Relaxed crystal structures

CsWO3 (Pm-3m), relaxed in r2SCAN:
{"group": "Pm-3m", "cell": {"a": 4.049}, "sites": [["Cs", "1a", 0, 0, 0], ["W", "1b", 0.5, 0.5, 0.5], ["O", "3c", 0, 0.5, 0.5]]}
